Relaxed structures: amorphous Ag25Te66Se9

A learned potential made each cell by melting and quenching, and DFT then relaxed it at 0 K.

A cell of the glass, with its volume free (Ag24Se9Te64), relaxed in r2SCAN+rVV10:
97
Lattice="14.2349 0 0 0 14.2349 0 0 0 14.2349" pbc="T T T"
Te 11.311 4.696 0.133
Te 3.346 9.914 0.057
Se 5.291 12.76 0.07
Ag 10.342 0.741 0.248
Te 13.862 10.436 0.184
Ag 9.971 8.634 0.611
Te 11.194 11.165 0.628
Ag 4.724 2.525 0.769
Te 8.938 3.34 0.891
Ag 2.98 7.339 0.969
Te 12.891 0.749 1.203
Ag 7.283 11.458 1.206
Te 6.093 6.832 1.546
Te 14.185 7.799 1.472
Te 2.727 4.687 1.678
Ag 1.785 11.563 1.775
Te 3.399 13.902 2.002
Te 8.691 13.904 2.301
Te 11.334 7.172 2.407
Ag 13.291 12.51 2.512
Te 0.231 4.98 2.887
Te 4.522 9.192 3.111
Se 6.038 2.526 3.199
Ag 10.788 11.088 3.336
Te 1.551 1.434 3.41
Ag 1.807 8.847 3.352
Te 12.167 2.174 3.519
Te 9.326 2.127 3.612
Te 8.029 10.47 3.675
Te 8.181 6.017 3.76
Ag 3.747 6.539 3.885
Te 0.896 11.378 4.457
Te 4.454 12.745 4.549
Te 5.754 4.59 4.681
Te 11.355 8.654 4.774
Ag 13.959 14.213 4.861
Te 11.441 13.086 5.092
Te 1.046 6.389 5.166
Ag 5.861 0.949 5.297
Ag 7.318 8.228 5.283
Ag 14.037 8.971 5.278
Ag 3.412 10.292 5.549
Te 7.206 12.463 5.453
Te 2.978 2.814 5.554
Se 9.515 4.825 5.837
Te 11.98 5.624 5.787
Te 4.74 7.959 6.418
Ag 3.398 0.293 6.607
Se 12.933 3.246 6.659
Te 9.893 1.156 6.923
Ag 6.005 10.465 7.091
Se 11.397 11.539 7.136
Ag 1.127 4.201 7.212
Se 9.034 8.25 7.399
Te 0.661 0.353 7.54
Te 7.229 1.685 7.599
Te 0.635 8.484 8.031
Te 12.083 8.349 8.287
Te 2.962 10.908 8.297
Te 0.229 11.981 8.295
Te 9.219 12.598 8.31
Te 4.149 2.964 8.497
Te 6.444 4.975 8.632
Te 11.254 2.913 8.74
Te 4.495 13.15 8.745
Te 9.062 6.239 8.983
Te 4.919 7.213 9.221
Te 7.822 10.178 9.232
Te 1.734 5.941 9.385
Ag 1.735 1.791 9.673
Ag 7.195 14.078 9.727
Te 13.376 5.208 10.326
Te 8.917 2.851 10.749
Te 11.698 9.738 10.72
Se 11.788 13.339 10.785
Ag 1.045 11.92 11.03
Te 3.194 3.984 11.077
Se 6.732 11.781 11.1
Te 3.323 0.056 11.324
Te 5.772 1.561 11.416
Te 13.756 2.305 11.375
Te 8.075 7.411 11.509
Te 2.687 9.758 11.54
Ag 14.229 9.227 11.775
Te 9.629 14.132 12.001
Te 10.843 7.518 12.281
Ag 11.15 2.701 12.406
Te 4.221 6.34 12.447
Te 13.759 13.737 12.435
Ag 8.949 4.933 12.571
Te 8.744 11.425 12.788
Te 13.899 6.455 12.871
Te 1.03 3.501 13.61
Se 2.565 1.32 13.827
Te 6.226 4.653 13.79
Te 6.781 0.608 14.072
Te 7.289 8.836 14.23

A cell of the glass, with its volume free (Ag26Se9Te68), relaxed in r2SCAN+rVV10:
103
Lattice="14.5148 0 0 0 14.5148 0 0 0 14.5148" pbc="T T T"
Te 1.577 10.561 0.083
Te 11.338 6.565 0.186
Ag 13.083 10.015 0.218
Te 7.487 1.269 0.642
Te 12.562 14.184 0.794
Te 5.812 9.652 1.005
Te 3.866 2.697 1.405
Ag 8.765 6.613 1.482
Te 11.218 11.797 1.527
Te 5.973 6.291 1.607
Te 2.329 7.957 1.672
Ag 0.626 5.705 1.944
Ag 3.2 14.439 2.14
Te 10.181 2.914 2.265
Te 7.527 13.424 2.313
Te 12.947 3.486 2.359
Te 2.984 11.557 2.41
Se 12.806 6.739 2.546
Te 9.714 9.166 2.657
Te 6.193 3.692 2.753
Se 13.176 9.089 2.82
Te 0.399 0.16 2.891
Te 2.073 3.812 3.282
Se 4.896 7.542 3.678
Te 0.553 11.959 3.766
Te 5.468 14.4 3.848
Te 11.005 0.407 3.865
Te 9.089 4.957 3.868
Te 7.45 10.459 3.871
Te 0.93 8.882 4.191
Te 11.84 12.251 4.691
Ag 3.585 5.481 4.839
Ag 11.427 5.976 4.936
Te 13.204 3.839 5.132
Te 4.555 11.597 5.113
Ag 8.968 12.51 5.2
Te 2.136 1.003 5.263
Te 6.991 7.452 5.365
Te 10.777 8.571 5.578
Te 8.764 0.948 5.761
Se 3.444 9.242 5.778
Ag 4.123 2.938 6.077
Ag 12.298 1.466 6.198
Ag 8.325 3.762 6.252
Te 5.807 5.187 6.645
Ag 13.537 6.565 6.712
Te 13.342 13.466 6.838
Te 1.717 6.166 6.85
Te 13.523 9.42 6.939
Te 6.006 1.133 7.002
Te 2.48 13.544 7.25
Te 7.74 11.514 7.593
Ag 5.071 10.304 7.72
Te 1.914 3.514 7.78
Ag 7.409 8.688 7.897
Ag 5.264 13.123 7.854
Te 1.649 9.932 8.131
Ag 10.036 0.559 8.164
Te 11.382 5.586 8.343
Te 10.14 8.424 8.417
Te 11.997 2.585 8.784
Te 8.615 4.108 8.999
Te 11.778 13.047 9.065
Ag 6.821 6.202 9.204
Ag 2.501 7.348 9.245
Te 1.383 0.427 9.448
Ag 12.11 10.215 9.393
Te 6.269 2.538 9.489
Te 5.128 8.368 9.672
Te 7.831 14.492 9.897
Te 2.923 4.503 10.21
Te 8.654 11.609 10.23
Se 0.161 10.522 10.257
Te 4.647 12.279 10.512
Te 12.81 6.689 10.603
Ag 0.258 4.828 10.777
Ag 1.827 12.513 10.754
Te 13.664 2.214 11.162
Ag 3.009 1.842 11.306
Te 9.343 8.091 11.623
Ag 6.519 10.378 11.61
Te 9.719 1.211 11.701
Te 1.33 8.457 11.655
Ag 6.738 7.349 11.847
Te 5.064 0.103 12.1
Te 6.21 4.575 12.114
Te 10.52 5.455 12.062
Ag 3.363 10.446 12.188
Te 11.575 10.884 12.419
Te 12.908 13.361 12.581
Se 13.698 7.815 13.175
Te 11.906 2.902 13.276
Ag 3.853 3.755 13.308
Se 4.918 8.586 13.291
Te 1.452 13.244 13.423
Te 2.863 6.492 13.515
Te 1.296 2.232 13.611
Te 0.41 4.96 13.731
Se 9.059 14.283 13.663
Te 8.302 4.293 13.884
Te 7.82 10.903 14.098
Se 4.058 13.475 14.153
Ag 9.654 8.828 14.325

A cell of the glass, with its volume free (Ag24Se9Te64), relaxed in r2SCAN+rVV10:
97
Lattice="14.2176 0 0 0 14.2176 0 0 0 14.2176" pbc="T T T"
Ag 7.889 2.643 0.16
Te 3.74 0.617 0.332
Te 9.346 4.986 0.267
Ag 0.91 7.286 0.471
Ag 4.27 11.948 0.472
Te 4.372 4.746 0.569
Se 11.039 8.367 0.743
Te 14.211 12.62 0.786
Se 8.768 12.205 1.198
Te 13.468 3.401 1.301
Te 2.599 9.49 1.291
Te 6.206 0.917 1.643
Te 10.012 1.675 1.695
Te 6.834 8.147 1.965
Te 11.698 10.628 2.055
Te 6.549 11.249 2.093
Te 6.573 5.154 2.227
Te 1.916 0.663 2.54
Te 13.333 7.194 2.612
Ag 2.012 12.026 2.631
Te 12.399 13.487 3.003
Ag 8.643 13.929 3.179
Se 10.665 5.494 3.547
Te 3.031 5.448 3.649
Ag 5.637 2.836 3.652
Se 9.31 3.533 3.797
Ag 8.93 7.54 3.814
Te 3.671 8.242 3.796
Ag 13.735 9.639 3.766
Te 10.068 10.116 4.329
Te 4.09 11.634 4.39
Te 3.381 1.638 4.733
Te 0.254 5.609 4.768
Ag 7.222 11.787 4.759
Te 14.172 12.173 4.792
Ag 5.553 14.186 4.762
Te 13.983 1.758 5.294
Te 7.424 3.425 5.749
Te 7.017 6.302 5.704
Se 8.016 14.187 5.7
Te 11.305 1.221 5.808
Te 1.182 8.547 5.753
Te 11.534 5.48 6.035
Te 6.731 9.354 6.096
Ag 3.585 4.237 6.186
Ag 10.906 8.166 6.267
Ag 12.016 10.957 6.252
Te 2.447 10.985 6.618
Ag 9.092 12.04 6.854
Te 0.831 3.638 7.094
Se 3.967 6.713 7.377
Ag 9.125 6.166 7.475
Te 13.246 8.898 7.745
Te 8.91 9.457 7.847
Te 11.368 13.305 7.797
Ag 6.237 0.598 7.906
Ag 4.681 9.375 7.926
Te 5.39 3.219 8.075
Te 9.865 2.599 8.182
Te 3.057 14.203 8.265
Te 5.784 12.136 8.411
Te 0.282 13.52 8.56
Ag 6.176 5.929 8.683
Te 1.974 6.894 9.015
Te 12.946 5.148 9.106
Ag 0.323 10.823 9.258
Te 12.326 2.441 9.545
Te 2.728 9.487 9.902
Te 2.917 2.854 9.97
Se 6.351 8.335 9.992
Te 8.538 13.599 10.092
Te 8.643 5.796 10.234
Ag 7.697 10.787 10.158
Te 4 12.515 10.573
Te 8.682 3.03 10.742
Te 11.357 6.695 10.928
Te 11.099 12.464 10.958
Se 0.309 13.87 11.098
Te 3.316 5.38 11.187
Se 9.956 10.243 11.514
Te 5.238 1.265 11.647
Te 0.633 2.146 11.904
Te 13.534 10.45 11.901
Te 14.181 7.74 12.026
Ag 11.209 2.391 12.119
Te 5.526 8.134 12.416
Te 5.945 11.074 12.545
Te 6.058 3.888 12.586
Ag 2.714 8.348 12.631
Te 7.461 13.95 12.717
Ag 8.063 6.754 12.81
Te 1.924 11.311 13.067
Te 11.94 4.742 13.433
Te 10.878 0.124 13.686
Te 1.202 4.567 13.822
Te 8.81 9.138 13.985
Ag 13.579 0.97 14.17

A cell of the glass, with its volume free (Ag26Se9Te68), relaxed in r2SCAN+rVV10:
103
Lattice="14.5155 0 0 0 14.5155 0 0 0 14.5155" pbc="T T T"
Te 12.141 5.377 0.301
Ag 5.207 14.296 0.451
Te 9.503 14.24 0.672
Te 2.394 14.304 0.757
Te 4.044 6.546 0.925
Te 7.082 7.967 0.932
Te 9.367 9.792 0.854
Ag 1.315 11.499 0.872
Ag 11.411 12.205 1.149
Ag 14.146 13.689 1.305
Se 12.661 1.285 1.361
Ag 10.16 4.053 1.656
Te 4.783 3.978 1.784
Ag 12.152 9.157 1.787
Te 1.749 3.287 2.111
Te 7.21 14.074 2.262
Te 5.237 10.381 2.481
Te 13.554 11.333 2.739
Se 13.655 2.853 2.775
Te 13.393 6.776 2.797
Te 9.274 6.493 2.911
Ag 11.055 14.498 3.086
Te 1.275 9.045 3.43
Te 2.834 11.465 3.408
Se 9.863 9.217 3.523
Te 7.046 2.111 3.62
Te 3.355 7.127 3.722
Te 9.769 2.475 3.836
Te 3.883 0.737 3.865
Te 9.878 11.99 3.944
Ag 1.125 5.379 4.037
Ag 6.984 11.874 4.087
Te 0.521 0.36 4.471
Te 6.823 5.261 4.522
Te 11.437 6.14 4.731
Te 6.81 9.246 5.302
Te 12.435 0.124 5.57
Ag 2.253 2.41 5.567
Te 12.34 2.977 5.916
Te 4.481 4.356 6.004
Te 4.519 13.572 6.037
Ag 11.012 8.344 6.334
Se 7.067 13.408 6.254
Ag 7.656 1.456 6.359
Te 0.321 4.217 6.431
Se 10.394 12.155 6.391
Te 1.232 12.932 6.374
Te 4.364 9.237 6.467
Te 8.612 4.983 6.643
Te 12.762 10.411 6.804
Se 5.653 2.753 7.647
Te 8.53 8.814 7.573
Ag 4.65 6.774 7.696
Te 0.254 8.596 7.933
Te 3.073 1.331 8.243
Te 11.647 6.161 8.408
Te 0.393 0.18 8.507
Te 9.46 1.979 8.49
Te 2.124 5.998 8.638
Te 7.254 6.439 8.69
Ag 11.954 3.26 8.758
Te 2.166 10.578 8.824
Se 6.252 10.698 9.198
Te 8.474 12.562 9.22
Te 10.953 14.209 9.245
Te 4.568 12.581 9.26
Te 12.416 11.222 9.575
Ag 9.77 10.119 9.804
Ag 5.628 4.14 9.867
Te 2.773 3.565 10.035
Ag 0.494 12.441 10.153
Te 13.936 2.432 10.538
Ag 13.238 5.202 10.593
Te 11.157 7.816 10.574
Ag 14.127 9.16 10.641
Te 5.498 8.241 10.839
Te 6.116 0.991 11.156
Ag 2.805 9.119 11.155
Te 8.542 2.5 11.343
Te 1.006 6.703 11.337
Te 3.701 12.777 11.907
Te 7.892 12.857 11.984
Ag 10.161 0.057 12.073
Te 5.501 5.71 12.102
Se 9.365 6.755 12.109
Te 11.041 4.378 12.311
Se 9.044 10.48 12.443
Ag 1.273 11.141 12.501
Te 12.275 1.758 12.703
Ag 2.949 5.172 12.849
Te 11.719 12.095 12.792
Te 14.186 13.407 12.762
Te 2.322 1.222 12.917
Ag 6.619 9.427 13.026
Te 13.27 9.471 13.345
Te 5.356 2.282 13.712
Te 0.99 3.588 13.965
Ag 7.63 5.676 14.075
Ag 10.91 7.812 14.09
Te 2.718 9.366 14.098
Te 5.168 11.519 14.229
Te 8.152 3.032 14.277
Te 0.603 7.458 14.257

A cell of the glass, with its volume free (Ag24Se9Te64), relaxed in r2SCAN+rVV10:
97
Lattice="14.1427 0 0 0 14.1427 0 0 0 14.1427" pbc="T T T"
Te 5.343 6.252 0.313
Te 4.677 2.725 0.706
Ag 8.536 8.686 0.696
Se 0.383 3.05 1.397
Te 9.847 11.043 1.415
Te 11.73 2.975 1.517
Te 1.121 5.727 1.456
Te 5.795 8.751 1.549
Te 9.004 0.447 1.591
Te 8.713 3.3 1.69
Ag 2.542 1.422 1.914
Te 2.175 8.634 2.083
Te 6.238 13.927 2.086
Te 12.014 5.946 2.159
Te 9.235 6.426 2.172
Te 13.189 13.643 2.186
Ag 0.849 11.308 2.287
Se 3.325 12.625 2.546
Te 5.037 4.585 2.867
Te 12.866 8.772 2.884
Te 7.299 11.432 3.013
Ag 10.819 13.813 3.611
Ag 2.499 5.007 3.959
Te 4.562 10.845 4.071
Ag 12.716 11.736 4.127
Te 10.611 9.862 4.242
Ag 7.207 3.256 4.262
Te 5.907 8.009 4.401
Te 1.057 1.452 4.458
Ag 3.861 2.548 4.539
Ag 8.008 6.002 4.658
Te 2.501 7.676 4.696
Ag 3.34 13.981 4.837
Te 6.002 0.74 4.989
Se 11.982 1.968 5.045
Te 1.064 10.858 5.328
Te 12.539 4.616 5.576
Te 13.81 7.46 5.694
Te 9.594 2.662 5.842
Te 9.258 13.726 5.925
Se 8.526 11.114 5.996
Te 1.089 3.847 6.136
Te 9.782 7.417 6.286
Ag 0.854 13.579 6.298
Ag 12.091 13.703 6.392
Ag 3.538 11.609 6.533
Te 7.046 4.595 6.929
Te 4.246 4.232 6.984
Ag 11.881 9.118 7.126
Te 5.849 7.675 7.407
Te 13.465 11.447 7.486
Ag 3.276 6.853 7.673
Se 0.8 6.242 7.808
Te 5.724 10.449 7.961
Te 6.221 1.428 8.065
Te 3.04 13.941 8.063
Te 9.749 10.716 8.266
Te 9.858 5.868 8.665
Te 2.876 9.417 8.712
Ag 10.058 13.529 8.705
Te 13.419 0.816 8.928
Ag 3.741 2.393 9.164
Te 7.224 13.329 9.266
Te 9.507 2.108 9.407
Te 12.273 7.511 9.528
Te 12.063 3.079 9.894
Te 1.474 3.824 9.942
Te 0.311 9.501 10
Ag 7.763 9.746 9.953
Te 2.817 12.247 10.217
Te 7.743 6.894 10.274
Te 12.189 12.956 10.382
Ag 5.478 11.555 10.686
Te 6.115 3.824 11.025
Te 3.755 5.674 11.023
Te 11.025 9.51 11.245
Se 4.588 1.876 11.749
Te 1.537 0.603 11.848
Ag 6.459 0.004 11.855
Te 1.205 7.446 11.89
Se 5.399 7.603 12.079
Te 8.896 1.643 12.196
Se 11.298 5.373 12.356
Te 0.756 3.255 12.688
Te 7.218 10.345 12.677
Ag 11.585 2.643 12.833
Te 9.618 12.067 12.787
Te 9.051 6.382 12.876
Te 2.702 9.453 13.088
Ag 7.598 3.91 13.36
Te 5.06 12.153 13.426
Te 0.32 11.244 13.519
Te 12.341 13.603 13.459
Ag 2.981 4.819 13.635
Ag 13.255 6.639 13.691
Te 12.344 9.321 13.809
Se 2.336 13.609 13.96

A cell of the glass, with its volume free (Ag26Se9Te68), relaxed in r2SCAN+rVV10:
103
Lattice="14.5073 0 0 0 14.5073 0 0 0 14.5073" pbc="T T T"
Te 14.155 3.711 0.076
Ag 11.613 12.742 0.059
Te 7.998 13.381 0.127
Te 3.806 12.37 0.297
Te 3.715 4.825 0.722
Te 9.262 6.984 0.783
Ag 7.931 4.416 0.882
Se 12.119 5.037 0.851
Te 1.26 13.421 0.894
Te 4.174 2.042 1.016
Ag 6.802 8.08 1.121
Se 12.43 0.525 1.304
Te 13.174 7.76 1.719
Te 10.228 1.57 2.082
Te 10.483 11.228 2.052
Ag 0.024 2.036 2.249
Te 5.895 5.603 2.442
Te 14.496 10.219 2.532
Te 3.518 9.895 2.845
Te 6.661 2.73 2.88
Te 6.027 14.186 2.93
Te 6.377 10.15 2.952
Ag 8.331 12.668 3.01
Se 2.17 0.913 3.42
Te 1.688 6.419 3.376
Te 10.02 7.859 3.525
Ag 9.202 3.874 3.775
Te 11.85 4.933 4.12
Te 12.339 11.116 4.148
Te 0.53 13.414 4.289
Se 13.475 3.008 4.443
Te 3.99 7.488 4.526
Te 10.246 0.139 4.615
Te 8.046 6.277 4.788
Ag 2.523 11.482 4.874
Ag 1.159 4.268 5.162
Te 4.749 13.229 5.234
Te 3.206 2.467 5.255
Te 0.445 8.036 5.482
Ag 12.635 0.901 5.767
Ag 6.216 2.658 5.81
Te 6.742 9.676 5.772
Te 7.648 12.348 5.834
Te 9.154 2.153 6.221
Te 11.139 8.35 6.253
Se 10.066 11.379 6.258
Te 5.161 5.266 6.463
Te 11.629 5.625 6.897
Te 0.238 14.094 6.95
Te 0.578 5.906 7.348
Ag 8.726 7.762 7.348
Ag 7.313 0.708 7.64
Ag 2.488 1.169 7.555
Te 13.919 10.126 7.617
Te 1.99 11.295 7.627
Te 12.227 2.626 8.13
Te 3.694 9.096 8.122
Te 11.156 13.019 8.128
Te 4.841 14.083 8.1
Te 3.156 5.186 8.472
Ag 5.216 11.343 8.496
Te 6.602 6.796 8.717
Se 6.45 2.868 9.119
Te 8.528 4.285 9.224
Te 7.75 11.017 9.572
Te 8.82 13.671 9.632
Te 10.131 8.952 9.662
Te 12.398 7.113 9.818
Te 14.223 3.556 9.868
Ag 12.093 11.083 10.004
Te 13.322 13.738 10.136
Te 1.568 1.405 10.175
Te 10.32 2.138 10.179
Ag 14.331 9.318 10.247
Te 2.359 8.177 10.51
Te 5.554 14.151 11.096
Se 1.456 12.075 11.242
Te 7.654 7.866 11.323
Ag 5.674 11.244 11.425
Te 2.969 3.4 11.607
Ag 5.771 2.349 11.721
Ag 8.962 5.321 12.033
Te 5.156 6.525 12.09
Ag 3.044 13.953 12.105
Ag 12.549 3.061 12.178
Te 11.615 5.921 12.172
Te 3.123 10.435 12.341
Se 8.494 1.642 12.532
Te 10.497 11.065 12.458
Ag 9.819 13.829 12.484
Te 1.06 5.815 12.59
Te 12.585 0.174 12.66
Te 13.316 9.813 12.805
Se 6.621 4.538 12.906
Ag 14.284 12.344 13.366
Te 1.914 1.367 13.792
Ag 8.791 9.312 13.804
Ag 5.669 0.271 13.945
Te 10.013 3.243 13.933
Ag 11.39 8.229 13.991
Te 6.629 10.99 14.126
Te 4.391 7.984 14.348
Te 0.76 8.06 14.274
